Relaxed point defects in Ba3Sc2O5Cu2Se2 (I4/mmm)

Each is one defect in a periodic cell, named by the atoms that it adds and removes. Nearby atoms may have rearranged, and its site needn't be the most stable one. Unless it was free, the lattice is the bulk crystal's, which may come from another functional.

One interstitial Sc atom (Ba27Cu18O45Sc19Se18, charge +3), relaxed in r2SCAN:
127
Lattice="12.5265 0 0 0 12.5265 0 6.2632 6.2632 13.9269" pbc="T T T"
Sc 4.168 4.168 1.97
Sc 8.347 4.168 1.957
Sc 12.514 4.168 1.957
Sc 4.168 8.346 1.959
Sc 8.273 8.273 1.955
Sc 12.592 8.272 1.953
Sc 10.434 10.432 2.014
Sc 4.169 12.513 1.958
Sc 8.272 12.591 1.953
Sc 12.593 12.593 1.952
O 4.167 2.072 2.248
O 8.37 2.066 2.231
O 12.496 2.067 2.229
O 2.072 4.166 2.247
O 6.263 4.167 2.25
O 10.431 4.167 2.244
O 4.168 6.262 2.25
O 8.37 6.27 2.232
O 12.495 6.27 2.231
O 2.066 8.369 2.231
O 6.27 8.37 2.231
O 4.168 10.43 2.243
O 2.067 12.493 2.23
O 6.27 12.491 2.231
O 10.433 8.465 2.361
O 8.468 10.433 2.363
O 12.401 10.433 2.357
O 10.434 12.4 2.355
Ba 2.095 2.096 3.992
Ba 6.234 2.094 3.988
Ba 10.438 2.083 3.985
Ba 2.095 6.235 3.989
Ba 6.234 6.237 3.989
Ba 10.437 6.253 3.984
Ba 2.086 10.434 3.989
Ba 6.25 10.433 3.987
Ba 10.432 10.43 4.865
Se 8.364 4.167 5.518
Se 12.49 4.167 5.529
Se 4.168 8.362 5.52
Se 4.168 12.488 5.529
Se 4.164 4.162 5.627
Se 8.294 8.292 5.637
Se 12.566 8.295 5.643
Se 8.296 12.566 5.643
Se 12.568 12.567 5.648
Cu 6.331 4.181 6.931
Cu 14.519 4.182 6.947
Cu 4.18 6.327 6.931
Cu 4.182 14.517 6.948
Cu 10.411 4.183 6.955
Cu 8.398 6.178 6.976
Cu 12.473 6.18 6.99
Cu 10.423 8.099 7.037
Cu 6.178 8.399 6.977
Cu 14.696 8.401 6.99
Cu 4.183 10.41 6.956
Cu 8.094 10.422 7.034
Cu 12.766 10.417 7.032
Cu 6.181 12.476 6.989
Cu 14.692 12.478 6.992
Cu 10.417 12.768 7.031
Cu 8.4 14.696 6.989
Cu 12.475 14.69 6.993
Se 10.43 10.432 8.194
Se 6.276 6.276 8.34
Se 14.595 6.278 8.339
Se 6.278 14.596 8.34
Se 14.593 14.594 8.339
Se 14.676 10.435 8.446
Se 10.434 14.676 8.447
Se 10.429 6.193 8.453
Se 6.193 10.43 8.453
Ba 16.692 16.695 9.694
Ba 16.693 8.328 9.936
Ba 8.353 8.357 9.925
Ba 12.51 8.353 9.918
Ba 8.349 12.504 9.919
Ba 12.511 12.507 9.916
Ba 16.695 12.535 9.935
Ba 8.323 16.695 9.941
Ba 12.542 16.698 9.94
O 16.693 6.238 11.594
O 12.512 10.429 11.648
O 10.428 12.512 11.647
O 16.694 14.624 11.593
O 6.234 16.693 11.596
O 14.625 16.694 11.592
O 8.342 6.258 11.67
O 12.519 6.259 11.667
O 6.255 8.342 11.671
O 10.43 8.348 11.653
O 14.603 8.34 11.672
O 8.347 10.431 11.655
O 16.692 10.431 11.698
O 6.255 12.519 11.668
O 14.605 12.521 11.67
O 8.341 14.603 11.671
O 12.519 14.605 11.668
O 10.43 16.693 11.697
Sc 6.291 6.291 11.895
Sc 10.431 6.259 11.918
Sc 14.568 6.29 11.894
Sc 6.259 10.431 11.917
Sc 10.431 10.431 11.924
Sc 14.598 10.432 11.917
Sc 6.29 14.569 11.894
Sc 10.431 14.599 11.919
Sc 14.569 14.57 11.893
Ba 16.693 16.694 13.151
Ba 8.379 16.694 13.847
Ba 12.483 16.695 13.847
O 10.431 6.263 13.908
Ba 8.372 8.372 13.875
Ba 12.489 8.371 13.88
Ba 16.694 8.378 13.851
O 6.263 10.432 13.907
O 10.431 10.431 13.912
O 14.594 10.431 13.907
Ba 8.372 12.49 13.879
Ba 12.488 12.489 13.88
Ba 16.695 12.483 13.851
O 10.431 14.594 13.909
O 14.656 14.657 13.905
O 18.734 14.654 13.904
O 14.654 18.731 13.904
O 18.735 18.734 13.905

One interstitial Sc atom (Ba27Cu18O45Sc19Se18, charge +2, atomic moments summing to 0.8 μB), loosely relaxed in r2SCAN:
127
Lattice="12.5265 0 0 0 12.5265 0 6.2632 6.2632 13.9269" pbc="T T T"
Sc 8.285 8.285 1.919
Sc 12.577 8.283 1.912
Sc 8.282 12.578 1.912
Sc 12.58 12.579 1.906
Sc 4.169 4.169 1.962
Sc 8.344 4.168 1.954
Sc 12.515 4.169 1.951
Sc 4.168 8.344 1.954
Sc 4.169 12.514 1.951
O 4.17 2.075 2.242
O 8.353 2.071 2.234
O 12.507 2.072 2.231
O 2.075 4.168 2.242
O 6.26 4.168 2.246
O 10.43 4.167 2.245
O 4.17 6.26 2.246
O 8.356 6.265 2.236
O 12.504 6.264 2.235
O 2.071 8.352 2.234
O 6.264 8.354 2.236
O 4.169 10.429 2.245
Sc 10.434 10.436 2.23
O 2.072 12.506 2.231
O 6.263 12.504 2.235
O 10.431 8.393 2.274
O 8.392 10.432 2.27
O 12.475 10.432 2.255
O 10.431 12.476 2.251
Ba 2.09 2.09 3.968
Ba 6.244 2.089 3.973
Ba 10.429 2.06 3.953
Ba 2.089 6.242 3.972
Ba 6.243 6.242 3.977
Ba 10.428 6.271 3.957
Ba 2.061 10.43 3.953
Ba 6.273 10.429 3.957
Ba 10.423 10.422 5.086
Se 8.36 4.165 5.519
Se 12.486 4.167 5.519
Se 4.165 8.359 5.52
Se 4.168 12.486 5.52
Se 4.16 4.159 5.609
Se 8.277 8.277 5.708
Se 12.576 8.283 5.695
Se 8.285 12.576 5.693
Se 12.573 12.572 5.677
Cu 6.308 4.183 6.942
Cu 10.413 4.184 6.949
Cu 14.519 4.183 6.949
Cu 4.183 6.304 6.944
Cu 4.184 10.412 6.95
Cu 4.182 14.519 6.949
Cu 8.415 6.136 7.014
Cu 12.46 6.147 7.005
Cu 6.137 8.415 7.013
Cu 14.705 8.395 6.991
Cu 8.028 10.431 7.05
Cu 12.834 10.434 7.048
Cu 6.15 12.461 7.004
Cu 14.703 12.484 6.989
Cu 10.435 12.834 7.048
Cu 8.394 14.705 6.99
Cu 12.483 14.702 6.989
Cu 10.431 8.028 7.05
Se 14.601 6.27 8.349
Se 10.438 10.437 8.286
Se 6.27 14.601 8.348
Se 14.604 14.604 8.344
Se 6.27 6.271 8.354
Se 10.435 6.168 8.495
Se 6.168 10.436 8.495
Se 14.705 10.438 8.471
Se 10.438 14.705 8.471
Ba 16.696 16.694 9.756
Ba 16.692 8.324 9.946
Ba 8.355 8.356 9.921
Ba 12.513 8.357 9.921
Ba 8.356 12.514 9.92
Ba 12.513 12.514 9.921
Ba 16.693 12.543 9.947
Ba 8.325 16.691 9.946
Ba 12.541 16.692 9.947
O 8.351 6.266 11.642
O 12.513 6.266 11.642
O 16.694 6.266 11.6
O 6.265 8.351 11.643
O 14.597 8.351 11.648
O 6.265 12.513 11.642
O 14.598 12.514 11.65
O 8.35 14.598 11.649
O 16.694 14.6 11.603
O 6.265 16.694 11.599
O 14.598 16.694 11.604
O 10.432 8.35 11.658
O 8.35 10.434 11.657
O 12.515 10.433 11.655
O 16.693 10.433 11.698
O 10.432 12.515 11.655
O 12.514 14.599 11.65
O 10.431 16.693 11.698
Sc 6.295 6.295 11.87
Sc 10.433 6.259 11.911
Sc 14.567 6.293 11.876
Sc 6.259 10.433 11.911
Sc 10.433 10.434 11.916
Sc 14.602 10.433 11.915
Sc 6.292 14.568 11.876
Sc 10.433 14.602 11.915
Sc 14.57 14.569 11.883
Ba 16.697 16.697 13.211
Ba 16.693 8.362 13.849
Ba 8.363 16.693 13.849
O 6.274 6.273 13.864
O 10.433 6.261 13.901
O 14.586 6.27 13.869
Ba 8.372 8.372 13.866
Ba 12.491 8.371 13.867
O 6.261 10.433 13.901
O 10.433 10.433 13.907
O 14.598 10.432 13.904
Ba 8.37 12.491 13.868
Ba 12.493 12.493 13.871
Ba 16.694 12.498 13.851
O 6.269 14.588 13.87
O 10.431 14.598 13.904
O 14.594 14.593 13.876
Ba 12.498 16.694 13.852

O in place of one Ba atom (Ba26Cu18O46Sc18Se18, charge -2), loosely relaxed in r2SCAN:
126
Lattice="12.5265 0 0 0 12.5265 0 6.2632 6.2632 13.9269" pbc="T T T"
O 4.108 4.104 0.002
O 8.417 4.109 0.006
O 12.526 4.148 0.013
O 12.529 8.333 0.026
O 4.076 8.398 0.006
O 8.441 8.405 0.014
O 12.523 12.53 0.013
Sc 4.179 4.165 1.969
Sc 8.36 4.168 1.97
Sc 12.533 4.159 1.987
Sc 4.173 8.337 1.97
Sc 8.37 8.34 1.976
Sc 12.533 8.333 2.003
Sc 4.185 12.504 1.973
Sc 8.358 12.501 1.968
Sc 12.534 12.518 1.985
O 8.366 2.067 2.242
O 6.272 4.16 2.234
O 4.168 6.252 2.248
O 6.272 8.345 2.228
O 4.183 2.068 2.254
O 12.535 2.076 2.291
O 2.089 4.161 2.287
O 10.451 4.162 2.294
O 12.533 6.244 2.308
O 8.383 6.254 2.251
O 2.088 8.335 2.304
O 10.455 8.34 2.311
O 4.178 10.423 2.272
O 8.375 10.425 2.283
O 12.534 10.427 2.275
O 2.096 12.512 2.261
O 6.274 12.501 2.256
O 10.446 12.509 2.269
Ba 6.294 2.066 3.918
Ba 6.281 6.261 3.924
Ba 2.102 2.074 3.982
Ba 10.444 2.07 3.974
Ba 2.091 6.246 3.995
Ba 10.46 6.244 3.999
Ba 2.094 10.425 3.979
Ba 6.289 10.405 3.964
Ba 10.462 10.441 4.001
Se 4.254 4.176 5.476
Se 8.358 4.167 5.502
Se 4.255 12.476 5.485
Se 4.204 8.316 5.553
Se 8.372 8.321 5.561
Se 12.556 8.362 5.602
Se 8.387 12.505 5.557
Se 12.622 12.553 5.617
Se 12.621 4.138 5.703
Cu 4.29 14.583 6.756
Cu 6.342 4.148 6.931
Cu 6.338 12.531 6.937
Cu 11.974 14.58 6.884
Cu 14.848 4.042 7.003
Cu 10.396 4.161 6.983
Cu 4.104 6.207 6.967
Cu 8.337 6.22 6.962
Cu 12.449 6.287 6.996
Cu 6.298 8.383 6.964
Cu 10.474 8.381 7.002
Cu 14.675 8.419 7.01
Cu 4.067 10.387 6.99
Cu 8.379 10.403 6.985
Cu 12.445 10.535 7.04
Cu 10.535 12.458 7.046
Cu 14.815 12.49 6.959
Cu 8.093 14.608 6.966
Se 6.23 6.254 8.335
Se 10.399 6.252 8.392
Se 14.581 6.251 8.36
Se 6.227 10.45 8.35
Se 10.41 10.43 8.434
Se 14.561 10.471 8.404
Se 6.095 14.6 8.389
Se 10.091 14.6 8.351
Se 14.813 14.561 8.366
O 13.019 14.391 8.586
Ba 8.33 8.336 9.95
Ba 12.493 16.569 9.897
Ba 16.685 8.336 9.95
Ba 12.518 8.387 9.97
Ba 8.357 12.498 9.991
Ba 16.655 12.476 10.02
Ba 8.299 16.702 9.972
Ba 16.692 16.722 9.993
O 10.411 8.327 11.645
O 10.408 16.691 11.635
O 14.608 16.69 11.632
O 8.334 6.257 11.684
O 12.516 6.26 11.676
O 16.697 6.259 11.688
O 6.252 8.334 11.671
O 14.617 8.328 11.653
O 8.328 10.397 11.662
O 16.706 10.393 11.673
O 6.25 12.506 11.698
O 8.316 14.616 11.658
O 16.71 14.617 11.681
O 6.246 16.696 11.717
Sc 10.444 6.243 11.923
Sc 14.586 6.241 11.926
O 12.518 10.335 11.905
Sc 10.462 10.457 11.93
Sc 14.57 10.458 11.94
O 10.327 12.511 11.901
O 14.701 12.514 11.908
Sc 10.455 14.566 11.937
Sc 6.256 6.261 11.967
Sc 6.259 10.418 11.96
Sc 6.252 14.594 11.972
Sc 14.577 14.57 11.953
O 12.513 14.686 11.962
Ba 12.515 12.513 13.746
Ba 8.376 8.343 13.905
Ba 16.675 8.344 13.901
Ba 12.524 8.356 13.888
Ba 8.373 12.509 13.915
Ba 16.677 12.512 13.923
Ba 8.359 16.683 13.909
Ba 12.52 16.662 13.885
Ba 16.696 16.68 13.923
O 10.431 18.766 13.916
O 14.62 18.755 13.915

O in place of one Ba atom (Ba26Cu18O46Sc18Se18, charge -4), relaxed in r2SCAN:
126
Lattice="12.5265 0 0 0 12.5265 0 6.2632 6.2632 13.9269" pbc="T T T"
O 0.011 0.011 0
O 8.521 4.124 0.034
O 12.371 4.192 0.041
O 8.446 8.446 0.016
O 4.123 8.52 0.033
O 4.192 12.369 0.042
O 4.15 4.151 0.141
Sc 4.192 4.194 2.034
Sc 8.374 4.182 1.986
Sc 12.515 4.187 1.999
Sc 4.181 8.374 1.985
Sc 8.368 8.368 1.987
Sc 12.541 8.355 1.984
Sc 4.186 12.515 2
Sc 8.356 12.541 1.986
Sc 12.543 12.542 1.987
O 8.377 6.274 2.235
O 6.274 8.378 2.234
O 12.545 10.448 2.244
O 10.448 12.544 2.244
O 4.188 2.073 2.284
O 8.364 2.095 2.279
O 12.531 2.102 2.266
O 2.074 4.186 2.285
O 6.297 4.178 2.284
O 4.18 6.298 2.284
O 12.53 6.27 2.277
O 2.096 8.365 2.281
O 10.458 8.358 2.276
O 8.358 10.457 2.276
O 2.103 12.531 2.266
O 6.271 12.529 2.276
O 10.445 4.183 2.36
O 4.184 10.445 2.361
Ba 6.265 6.265 3.936
Ba 2.121 2.12 3.967
Ba 6.256 2.103 3.977
Ba 10.441 2.103 3.963
Ba 2.106 6.252 3.975
Ba 10.451 6.265 3.962
Ba 2.101 10.444 3.965
Ba 6.265 10.452 3.964
Ba 10.448 10.45 4.022
Se 8.284 8.284 5.429
Se 12.606 12.609 5.365
Se 12.61 8.289 5.456
Se 8.289 12.611 5.456
Se 4.192 4.189 5.576
Se 8.346 4.193 5.572
Se 12.529 4.171 5.611
Se 4.194 8.344 5.574
Se 4.172 12.527 5.609
Cu 10.443 8.067 6.844
Cu 8.066 10.44 6.843
Cu 12.787 10.634 6.927
Cu 10.618 12.791 6.921
Cu 6.276 4.168 6.989
Cu 10.402 4.155 6.986
Cu 14.641 4.224 7.019
Cu 4.163 6.272 6.993
Cu 8.391 6.303 6.955
Cu 12.503 6.3 6.961
Cu 6.304 8.391 6.955
Cu 14.592 8.487 6.974
Cu 4.155 10.401 6.986
Cu 6.3 12.503 6.962
Cu 14.508 12.595 6.992
Cu 12.592 14.507 6.993
Cu 4.224 14.635 7.016
Cu 8.487 14.593 6.974
Se 10.429 10.429 7.335
Se 6.29 6.29 8.362
Se 10.449 6.254 8.415
Se 14.59 6.337 8.378
Se 6.254 10.45 8.415
Se 14.641 10.511 8.41
Se 6.337 14.593 8.376
Se 10.511 14.641 8.411
Se 14.649 14.649 8.38
Ba 12.336 8.661 9.936
Ba 8.661 12.335 9.93
Ba 16.698 8.367 9.967
Ba 8.477 8.477 10.014
Ba 16.684 12.554 9.983
Ba 8.366 16.697 9.966
Ba 12.553 16.684 9.984
Ba 16.722 16.721 9.97
O 10.256 10.252 10.09
O 14.622 8.37 11.634
O 16.707 10.442 11.6
O 8.37 14.622 11.634
O 16.737 14.649 11.641
O 10.439 16.707 11.599
O 14.648 16.737 11.641
O 8.365 6.269 11.675
O 12.532 6.272 11.655
O 16.717 6.286 11.673
O 6.269 8.365 11.675
O 6.27 12.532 11.655
O 6.285 16.717 11.672
Sc 6.296 6.296 11.943
Sc 14.588 6.313 11.921
O 14.73 12.551 11.914
Sc 6.313 14.588 11.92
Sc 14.601 14.601 11.949
O 12.551 14.731 11.915
Sc 10.464 6.255 11.985
O 10.446 8.273 12.007
O 8.274 10.448 12.006
Sc 6.255 10.464 11.985
Sc 10.496 10.497 11.964
Sc 14.611 10.48 11.971
O 10.374 12.59 12.049
Sc 10.48 14.612 11.97
O 12.59 10.377 12.05
Ba 12.53 12.531 13.778
O 14.618 6.28 13.921
Ba 16.707 8.348 13.911
Ba 8.414 8.415 13.908
Ba 12.498 8.394 13.902
Ba 8.392 12.498 13.904
Ba 16.689 12.558 13.922
O 6.279 14.619 13.919
Ba 8.348 16.706 13.91
Ba 12.558 16.689 13.921
Ba 16.717 16.717 13.896

O in place of one Ba atom (Ba26Cu18O46Sc18Se18, charge -3, atomic moments summing to 0.8 μB), relaxed in r2SCAN:
126
Lattice="12.5265 0 0 0 12.5265 0 6.2632 6.2632 13.9269" pbc="T T T"
O 0.015 0.015 0.001
O 8.498 4.121 0.028
O 12.414 4.193 0.034
O 8.444 8.444 0.014
O 4.121 8.498 0.028
O 4.193 12.413 0.034
O 4.154 4.155 0.087
Sc 4.193 4.193 2.004
Sc 8.371 4.182 1.984
Sc 12.524 4.189 1.999
Sc 4.182 8.371 1.984
Sc 8.368 8.367 1.983
Sc 12.542 8.356 1.982
Sc 4.189 12.525 1.998
Sc 8.357 12.542 1.983
Sc 12.545 12.545 1.984
O 8.382 6.275 2.242
O 6.275 8.381 2.242
O 4.188 2.083 2.284
O 8.37 2.095 2.288
O 12.532 2.103 2.274
O 2.083 4.186 2.284
O 6.292 4.176 2.278
O 10.449 4.183 2.342
O 4.177 6.292 2.278
O 12.53 6.273 2.289
O 2.095 8.37 2.288
O 10.458 8.365 2.283
O 4.185 10.449 2.342
O 12.54 10.45 2.251
O 8.366 10.458 2.283
O 2.103 12.532 2.275
O 6.274 12.53 2.289
O 10.45 12.54 2.251
Ba 6.272 6.271 3.929
Ba 2.107 2.107 3.979
Ba 6.27 2.096 3.979
Ba 10.451 2.103 3.966
Ba 2.097 6.269 3.977
Ba 10.454 6.265 3.966
Ba 2.104 10.452 3.966
Ba 6.266 10.454 3.967
Ba 10.454 10.454 3.99
Se 12.574 12.576 5.434
Se 8.313 8.312 5.457
Se 12.578 8.329 5.497
Se 8.329 12.577 5.498
Se 4.193 4.193 5.577
Se 8.352 4.192 5.577
Se 12.529 4.178 5.613
Se 4.193 8.351 5.576
Se 4.177 12.53 5.614
Cu 10.428 8.151 6.848
Cu 8.15 10.427 6.848
Cu 12.761 10.526 6.868
Cu 10.524 12.762 6.868
Cu 10.408 4.134 6.998
Cu 6.276 4.174 6.986
Cu 14.643 4.214 7.02
Cu 4.173 6.275 6.986
Cu 8.389 6.297 6.968
Cu 12.506 6.295 6.97
Cu 6.298 8.389 6.967
Cu 14.602 8.474 6.988
Cu 4.136 10.408 6.997
Cu 6.295 12.507 6.97
Cu 14.514 12.561 7.009
Cu 12.558 14.516 7.01
Cu 4.214 14.644 7.021
Cu 8.475 14.602 6.989
Se 10.454 10.455 7.648
Se 6.291 6.292 8.363
Se 10.452 6.266 8.398
Se 14.598 6.33 8.373
Se 6.266 10.453 8.399
Se 14.623 10.506 8.42
Se 6.33 14.599 8.373
Se 10.505 14.622 8.423
Se 14.636 14.637 8.379
Ba 8.446 8.446 10.012
Ba 16.703 8.369 9.964
Ba 12.407 8.566 9.975
O 10.287 10.287 9.964
Ba 8.566 12.407 9.974
Ba 16.677 12.554 9.979
Ba 8.369 16.703 9.963
Ba 12.553 16.677 9.979
Ba 16.719 16.719 9.963
O 12.533 6.278 11.647
O 14.625 8.368 11.633
O 16.712 10.442 11.613
O 6.277 12.533 11.647
O 8.367 14.626 11.633
O 16.736 14.648 11.643
O 10.44 16.712 11.613
O 14.647 16.736 11.643
O 8.365 6.271 11.673
O 16.718 6.285 11.675
O 6.27 8.366 11.674
O 6.284 16.718 11.675
Sc 6.292 6.293 11.944
Sc 14.598 6.304 11.924
O 10.443 8.294 11.925
O 8.293 10.444 11.925
Sc 10.499 10.5 11.917
O 14.727 12.549 11.915
Sc 6.304 14.598 11.923
Sc 14.599 14.599 11.945
O 12.548 14.728 11.914
Sc 10.462 6.259 11.976
O 12.579 10.371 12.017
Sc 6.259 10.462 11.976
Sc 14.61 10.484 11.963
O 10.37 12.58 12.016
Sc 10.483 14.61 11.963
Ba 12.528 12.528 13.767
O 14.618 6.281 13.921
Ba 8.414 8.415 13.892
Ba 12.499 8.399 13.902
Ba 16.706 8.358 13.904
Ba 8.399 12.5 13.904
Ba 16.688 12.55 13.918
O 6.28 14.618 13.921
Ba 8.358 16.706 13.905
Ba 12.551 16.688 13.918
Ba 16.714 16.714 13.882

O in place of one Cu atom (Ba27Cu17O46Sc18Se18, charge -1), loosely relaxed in r2SCAN:
126
Lattice="12.5265 0 0 0 12.5265 0 6.2632 6.2632 13.9269" pbc="T T T"
O 0.014 0.027 0.018
O 8.339 0.01 0.013
Ba 2.101 2.1 0.004
Ba 10.434 2.1 0.035
O 0.022 4.159 0.018
Ba 2.08 6.281 0.01
Ba 10.444 6.27 0.022
O 8.352 8.373 0.002
O 12.52 8.373 0.021
Ba 10.444 10.456 0.04
Sc 4.195 8.335 1.941
Sc 4.182 4.189 1.965
Sc 8.35 4.19 1.975
Sc 12.529 4.18 2.003
Sc 8.365 8.37 1.99
Sc 12.515 8.36 1.999
Sc 4.18 12.537 1.961
Sc 8.349 12.536 2
Sc 12.542 12.532 2
O 4.173 2.099 2.238
O 2.098 4.184 2.247
O 10.438 4.199 2.211
O 12.532 6.269 2.247
O 2.102 8.331 2.215
O 4.192 10.434 2.195
O 2.106 12.526 2.23
O 10.443 12.538 2.245
O 8.344 2.103 2.25
O 12.533 2.091 2.296
O 6.264 4.188 2.251
O 4.186 6.266 2.252
O 8.354 6.275 2.257
O 6.269 8.35 2.25
O 10.442 8.356 2.258
O 12.534 10.444 2.258
O 8.357 10.452 2.277
O 6.258 12.535 2.259
Ba 2.139 10.365 3.904
Ba 2.085 2.107 3.992
Ba 6.24 2.111 3.964
Ba 10.425 2.106 4.031
Ba 2.093 6.25 3.981
Ba 6.271 6.27 3.973
Ba 10.445 6.26 3.98
Ba 6.248 10.431 3.958
Ba 10.457 10.517 4.068
Se 12.543 8.286 5.548
Se 4.098 12.5 5.541
Se 4.186 4.159 5.574
Se 8.35 4.2 5.591
Se 12.537 4.168 5.561
Se 4.184 8.333 5.606
Se 8.359 8.377 5.578
Se 12.888 12.304 5.595
Se 8.097 12.551 5.564
O 11.112 12.68 5.555
Cu 12.51 6.189 6.944
Cu 6.278 4.179 6.977
Cu 10.493 4.158 6.986
Cu 14.595 4.183 6.97
Cu 4.177 6.196 6.978
Cu 8.381 6.285 6.968
Cu 10.467 8.347 6.981
Cu 6.286 8.392 6.973
Cu 14.607 8.419 6.988
Cu 12.695 10.298 6.97
Cu 4.22 10.425 7.004
Cu 8.344 10.491 6.996
Cu 6.077 12.55 6.995
Cu 4.187 14.593 7.001
Cu 8.334 14.655 7.016
Cu 14.768 12.676 7.122
Cu 9.938 12.615 7.168
Se 10.512 10.475 8.28
Se 6.273 6.287 8.365
Se 10.443 6.284 8.382
Se 14.619 6.304 8.361
Se 6.276 10.459 8.406
Se 14.692 10.46 8.446
Se 6.249 14.632 8.402
Se 10.389 14.659 8.429
Se 14.681 14.691 8.443
Ba 12.542 8.369 9.949
Ba 12.531 12.574 9.874
Ba 12.533 16.706 9.913
Ba 8.366 8.378 9.954
Ba 16.716 8.354 9.976
Ba 8.334 12.55 9.987
Ba 16.72 12.556 10.003
Ba 8.348 16.722 9.958
Ba 16.713 16.734 9.974
O 12.534 10.467 11.648
O 10.449 12.541 11.643
O 8.359 6.289 11.68
O 12.534 6.278 11.662
O 16.709 6.287 11.704
O 6.277 8.364 11.679
O 10.453 8.373 11.656
O 14.613 8.365 11.687
O 16.712 10.448 11.704
O 8.36 10.452 11.676
O 6.264 12.541 11.726
O 14.617 12.547 11.684
O 8.346 14.635 11.712
O 12.536 14.634 11.661
O 16.712 14.641 11.71
O 6.272 16.724 11.7
O 10.444 16.722 11.679
O 14.615 16.725 11.682
Sc 10.45 6.28 11.927
Sc 10.455 10.464 11.929
Sc 14.617 10.458 11.932
Sc 10.447 14.627 11.906
Sc 14.624 14.638 11.937
Sc 6.272 6.283 11.965
Sc 14.617 6.277 11.955
Sc 6.27 10.444 11.965
Sc 6.262 14.638 11.972
O 10.457 6.29 13.909
Ba 12.539 8.364 13.922
O 10.455 10.458 13.911
O 14.596 10.457 13.92
Ba 12.547 12.547 13.89
O 10.464 14.6 13.896
Ba 8.363 16.707 13.906
Ba 12.529 16.71 13.904

O in place of one Cu atom (Ba27Cu17O46Sc18Se18, charge -3), loosely relaxed in r2SCAN:
126
Lattice="12.5265 0 0 0 12.5265 0 6.2632 6.2632 13.9269" pbc="T T T"
O 0.012 0.021 0.017
O 8.375 0.026 0.017
Ba 2.081 2.093 0.033
Ba 6.288 2.092 0.039
O 4.155 4.14 0.017
O 0.015 4.19 0.01
O 8.368 4.188 0.017
Ba 10.443 6.252 0.032
O 12.487 8.329 0.017
Ba 10.44 10.465 0.034
Ba 10.428 2.082 0.093
Sc 4.159 8.331 1.932
Sc 4.168 4.178 1.993
Sc 8.345 4.193 2.019
Sc 12.529 4.18 1.997
Sc 8.38 8.34 1.967
Sc 12.527 8.343 1.996
Sc 8.328 12.506 2.031
Sc 12.542 12.525 2.019
Sc 4.166 12.553 1.968
O 8.327 2.094 2.214
O 12.546 2.096 2.227
O 6.249 4.188 2.224
O 10.444 4.196 2.227
O 8.362 6.271 2.241
O 2.082 8.329 2.244
O 6.265 8.325 2.157
O 4.15 10.438 2.157
O 8.348 10.409 2.158
O 12.538 10.425 2.211
O 2.095 12.537 2.238
O 6.233 12.523 2.164
O 10.443 12.505 2.21
O 4.163 2.102 2.301
O 2.082 4.179 2.279
O 4.154 6.259 2.25
O 12.531 6.259 2.277
O 10.453 8.337 2.296
Ba 2.105 10.429 3.946
Ba 6.183 10.36 3.891
Ba 2.071 2.103 4.03
Ba 6.255 2.101 3.986
Ba 10.409 2.063 4.029
Ba 10.452 6.249 4.028
Ba 2.08 6.257 3.998
Ba 6.252 6.284 3.955
Ba 10.45 10.428 3.974
Se 8.141 12.309 5.127
Se 8.296 4.294 5.416
Se 12.633 12.469 5.4
Se 8.338 8.368 5.549
Se 4.217 4.194 5.574
Se 4.162 8.346 5.578
Se 12.534 8.395 5.556
Se 4.189 12.525 5.552
Se 12.605 4.264 5.694
O 9.963 14.15 6.426
Cu 6.406 12.506 6.845
Cu 6.399 4.195 6.925
Cu 8.398 6.248 6.93
Cu 4.19 10.454 6.932
Cu 8.36 10.577 6.859
Cu 12.559 10.561 6.902
Cu 14.578 12.554 6.916
Cu 14.704 4.133 6.994
Cu 4.175 6.269 6.98
Cu 12.482 6.375 6.988
Cu 10.413 8.292 6.963
Cu 6.284 8.382 6.957
Cu 14.589 8.362 6.981
Cu 10.356 12.376 6.98
Cu 8.194 14.502 7.003
Cu 4.097 14.613 6.96
Cu 11.256 15.466 7.007
Se 10.456 10.449 8.296
Se 6.289 10.467 8.33
Se 6.262 14.619 8.294
Se 6.268 6.288 8.353
Se 10.431 6.309 8.404
Se 14.64 6.295 8.386
Se 14.639 10.446 8.353
Se 14.65 14.604 8.399
Se 10.521 14.701 9.136
Ba 8.364 8.384 9.94
Ba 8.373 12.546 9.949
Ba 12.569 12.538 9.948
Ba 16.729 12.536 9.936
Ba 8.356 16.747 9.947
Ba 12.536 8.38 9.953
Ba 16.718 8.37 9.97
Ba 16.728 16.714 9.952
Ba 12.592 16.765 9.963
O 10.448 8.389 11.622
O 16.741 14.624 11.62
O 8.352 6.302 11.679
O 12.55 6.311 11.707
O 16.722 6.288 11.68
O 6.277 8.37 11.676
O 14.636 8.371 11.678
O 12.545 10.45 11.692
O 8.358 10.453 11.679
O 16.72 10.454 11.677
O 6.275 12.534 11.677
O 14.652 12.528 11.677
O 6.269 16.721 11.697
O 14.664 16.725 11.708
O 10.456 12.511 11.755
O 8.334 14.634 11.761
O 12.593 14.632 11.842
O 10.454 16.768 11.842
Sc 10.447 6.308 11.946
Sc 10.469 14.647 11.879
Sc 14.66 14.621 11.946
Sc 6.273 6.285 11.966
Sc 14.64 6.29 11.971
Sc 10.449 10.449 11.968
Sc 14.633 10.449 11.968
Sc 6.274 10.451 11.958
Sc 6.273 14.623 11.967
O 10.412 6.386 13.923
Ba 8.38 12.555 13.897
Ba 12.527 12.559 13.904
O 10.409 14.581 13.915
O 14.741 14.583 13.923
Ba 8.387 16.703 13.902
Ba 12.525 16.699 13.898
